Relaxed structures: BaGa

In BaGa, every Ga atom was replaced by Al, Ge, In or Pb. Each began in the structure of BaGa, and the atoms and the lattice relaxed within its symmetry.

BaGa (P-1), relaxed in r2SCAN (our DFT code):
{"group": "P-1", "cell": {"a": 6.36, "b": 6.67, "c": 7.024, "alpha": 67.03, "beta": 77.85, "gamma": 82.69}, "sites": [["Ba", "2i", 0.1679, 0.2964, 0.3477], ["Ba", "2i", 0.2765, 0.8479, 0.9251], ["Ga", "2i", 0.2945, 0.3919, 0.7967], ["Ga", "2i", 0.3835, 0.716, 0.4437]]}

BaGa (P-1), relaxed in PBEsol (our DFT code):
{"group": "P-1", "cell": {"a": 6.226, "b": 6.558, "c": 6.885, "alpha": 67.05, "beta": 77.87, "gamma": 83.21}, "sites": [["Ba", "2i", 0.1689, 0.2907, 0.3502], ["Ba", "2i", 0.2724, 0.8438, 0.9292], ["Ga", "2i", 0.2891, 0.3907, 0.8006], ["Ga", "2i", 0.3816, 0.7221, 0.4408]]}

BaGa (P-1), relaxed in optPBE-vdW (VASP):
{"group": "P-1", "cell": {"a": 6.382, "b": 6.709, "c": 7.012, "alpha": 67.26, "beta": 78.0, "gamma": 83.0}, "sites": [["Ba", "2i", 0.1671, 0.2936, 0.3522], ["Ba", "2i", 0.2744, 0.8471, 0.9271], ["Ga", "2i", 0.2907, 0.391, 0.8006], ["Ga", "2i", 0.379, 0.727, 0.4402]]}

BaGa (P-1), relaxed in HISS (our DFT code):
{"group": "P-1", "cell": {"a": 6.393, "b": 6.678, "c": 7.047, "alpha": 67.28, "beta": 77.6, "gamma": 82.93}, "sites": [["Ba", "2i", 0.1669, 0.2965, 0.3479], ["Ba", "2i", 0.2771, 0.8474, 0.9254], ["Ga", "2i", 0.2925, 0.3916, 0.7962], ["Ga", "2i", 0.3874, 0.7144, 0.4457]]}

BaGa (P-1), relaxed in HSE06 (our DFT code):
{"group": "P-1", "cell": {"a": 6.402, "b": 6.695, "c": 7.048, "alpha": 67.33, "beta": 77.79, "gamma": 82.95}, "sites": [["Ba", "2i", 0.1663, 0.2965, 0.349], ["Ba", "2i", 0.2776, 0.8481, 0.9251], ["Ga", "2i", 0.2918, 0.3917, 0.7978], ["Ga", "2i", 0.3862, 0.717, 0.4448]]}

BaAl (P-1), relaxed in r2SCAN (our DFT code):
{"group": "P-1", "cell": {"a": 6.499, "b": 6.83, "c": 7.216, "alpha": 67.39, "beta": 77.69, "gamma": 83.24}, "sites": [["Al", "2i", 0.2879, 0.3895, 0.8014], ["Al", "2i", 0.3892, 0.7047, 0.4475], ["Ba", "2i", 0.1692, 0.2911, 0.3512], ["Ba", "2i", 0.2751, 0.8443, 0.9281]]}

BaAl (P-1), relaxed in PBEsol (our DFT code):
{"group": "P-1", "cell": {"a": 6.352, "b": 6.705, "c": 7.06, "alpha": 67.3, "beta": 77.87, "gamma": 83.46}, "sites": [["Al", "2i", 0.2823, 0.389, 0.8057], ["Al", "2i", 0.3864, 0.7111, 0.4438], ["Ba", "2i", 0.1702, 0.2859, 0.3534], ["Ba", "2i", 0.2719, 0.842, 0.9305]]}

BaAl (P-1), relaxed in HSE06 (our DFT code):
{"group": "P-1", "cell": {"a": 6.508, "b": 6.813, "c": 7.199, "alpha": 67.61, "beta": 77.63, "gamma": 83.41}, "sites": [["Al", "2i", 0.2869, 0.3902, 0.8014], ["Al", "2i", 0.3909, 0.7066, 0.4478], ["Ba", "2i", 0.1677, 0.2915, 0.3521], ["Ba", "2i", 0.2758, 0.8451, 0.9282]]}

BaGe (P-1), relaxed in r2SCAN (our DFT code):
{"group": "P-1", "cell": {"a": 6.109, "b": 6.776, "c": 6.787, "alpha": 65.58, "beta": 79.11, "gamma": 79.88}, "sites": [["Ba", "2i", 0.1915, 0.3286, 0.3336], ["Ba", "2i", 0.2655, 0.8779, 0.8863], ["Ge", "2i", 0.3272, 0.4058, 0.7748], ["Ge", "2i", 0.3312, 0.7712, 0.4094]]}

BaGe (P-1), relaxed in PBEsol (our DFT code):
{"group": "P-1", "cell": {"a": 5.962, "b": 6.678, "c": 6.681, "alpha": 65.33, "beta": 79.78, "gamma": 80.07}, "sites": [["Ba", "2i", 0.1928, 0.3277, 0.3295], ["Ba", "2i", 0.2594, 0.8797, 0.883], ["Ge", "2i", 0.3256, 0.4045, 0.7763], ["Ge", "2i", 0.3274, 0.7749, 0.4059]]}

BaGe (P-1), relaxed in HSE06 (our DFT code):
{"group": "P-1", "cell": {"a": 6.112, "b": 6.779, "c": 6.788, "alpha": 65.58, "beta": 79.05, "gamma": 80.01}, "sites": [["Ba", "2i", 0.191, 0.3297, 0.3361], ["Ba", "2i", 0.2685, 0.8764, 0.8862], ["Ge", "2i", 0.3274, 0.4064, 0.7755], ["Ge", "2i", 0.3322, 0.7705, 0.4108]]}

BaIn (P-1), relaxed in r2SCAN (our DFT code):
{"group": "P-1", "cell": {"a": 6.709, "b": 6.72, "c": 7.288, "alpha": 106.03, "beta": 100.96, "gamma": 92.76}, "sites": [["Ba", "2i", 0.1739, 0.3186, 0.652], ["Ba", "2i", 0.2565, 0.8439, 0.048], ["In", "2i", 0.3032, 0.3964, 0.2065], ["In", "2i", 0.3853, 0.8053, 0.5514]]}

BaIn (P-1), relaxed in HSE06 (our DFT code):
{"group": "P-1", "cell": {"a": 6.733, "b": 6.769, "c": 7.227, "alpha": 100.47, "beta": 105.28, "gamma": 93.65}, "sites": [["Ba", "2i", 0.1542, 0.7456, 0.9522], ["Ba", "2i", 0.3169, 0.1732, 0.6481], ["In", "2i", 0.1944, 0.614, 0.4501], ["In", "2i", 0.3986, 0.31, 0.2017]]}

BaPb (P-1), relaxed in r2SCAN (our DFT code):
{"group": "P-1", "cell": {"a": 6.389, "b": 7.383, "c": 7.387, "alpha": 64.45, "beta": 79.19, "gamma": 79.3}, "sites": [["Ba", "2i", 0.2144, 0.3449, 0.3453], ["Ba", "2i", 0.2401, 0.8755, 0.8765], ["Pb", "2i", 0.2998, 0.3856, 0.815], ["Pb", "2i", 0.3009, 0.8147, 0.3858]]}

BaPb (started in P-1), relaxed in PBEsol (our DFT code) (doubtful: it relaxed to a cell whose proportions differ from the given one's by over 8%):
{"group": "C2/m", "cell": {"a": 12.34, "b": 7.703, "c": 6.272, "beta": 102.52}, "sites": [["Ba", "4i", 0.1247, 0, 0.2347], ["Ba", "4i", 0.156, 0.5, 0.2164], ["Pb", "8j", 0.1006, 0.2826, 0.7021]]}

BaPb (P-1), relaxed in optPBE-vdW (VASP):
{"group": "P-1", "cell": {"a": 6.385, "b": 7.437, "c": 7.441, "alpha": 64.08, "beta": 79.24, "gamma": 79.3}, "sites": [["Ba", "2i", 0.2186, 0.3501, 0.3503], ["Ba", "2i", 0.2346, 0.8726, 0.8731], ["Pb", "2i", 0.2954, 0.3779, 0.8263], ["Pb", "2i", 0.296, 0.8262, 0.3782]]}

BaPb (P-1), relaxed in HISS (our DFT code):
{"group": "P-1", "cell": {"a": 6.376, "b": 7.371, "c": 7.381, "alpha": 64.23, "beta": 78.85, "gamma": 78.94}, "sites": [["Ba", "2i", 0.2147, 0.3462, 0.3465], ["Ba", "2i", 0.2396, 0.8742, 0.8755], ["Pb", "2i", 0.3013, 0.3858, 0.8133], ["Pb", "2i", 0.3022, 0.814, 0.3852]]}

BaPb (P-1), relaxed in HSE06 (our DFT code):
{"group": "P-1", "cell": {"a": 6.381, "b": 7.389, "c": 7.399, "alpha": 64.27, "beta": 78.96, "gamma": 79.07}, "sites": [["Ba", "2i", 0.2148, 0.3467, 0.3472], ["Ba", "2i", 0.2393, 0.8739, 0.8753], ["Pb", "2i", 0.3003, 0.3844, 0.8155], ["Pb", "2i", 0.3013, 0.8159, 0.3841]]}

BaPb (P-1), held on the lattice of BaGa, relaxed in r2SCAN (our DFT code):
{"group": "P-1", "cell": {"a": 6.36, "b": 6.667, "c": 7.022, "alpha": 67.07, "beta": 77.84, "gamma": 82.71}, "sites": [["Ba", "2i", 0.2056, 0.3318, 0.3481], ["Ba", "2i", 0.2357, 0.8553, 0.9098], ["Pb", "2i", 0.2959, 0.3838, 0.8175], ["Pb", "2i", 0.3154, 0.8081, 0.4037]]}

BaPb (P-1), held on the lattice of BaGa, relaxed in PBEsol (our DFT code):
{"group": "P-1", "cell": {"a": 6.226, "b": 6.558, "c": 6.885, "alpha": 67.06, "beta": 77.87, "gamma": 83.21}, "sites": [["Ba", "2i", 0.2038, 0.3367, 0.3456], ["Ba", "2i", 0.2296, 0.854, 0.913], ["Pb", "2i", 0.2964, 0.3829, 0.819], ["Pb", "2i", 0.316, 0.8154, 0.4032]]}

BaPb (P-1), held on the lattice of BaGa, relaxed in HSE06 (our DFT code):
{"group": "P-1", "cell": {"a": 6.403, "b": 6.693, "c": 7.048, "alpha": 67.34, "beta": 77.76, "gamma": 82.94}, "sites": [["Ba", "2i", 0.2053, 0.3287, 0.3512], ["Ba", "2i", 0.2405, 0.8543, 0.911], ["Pb", "2i", 0.2959, 0.3846, 0.8171], ["Pb", "2i", 0.3177, 0.8042, 0.406]]}
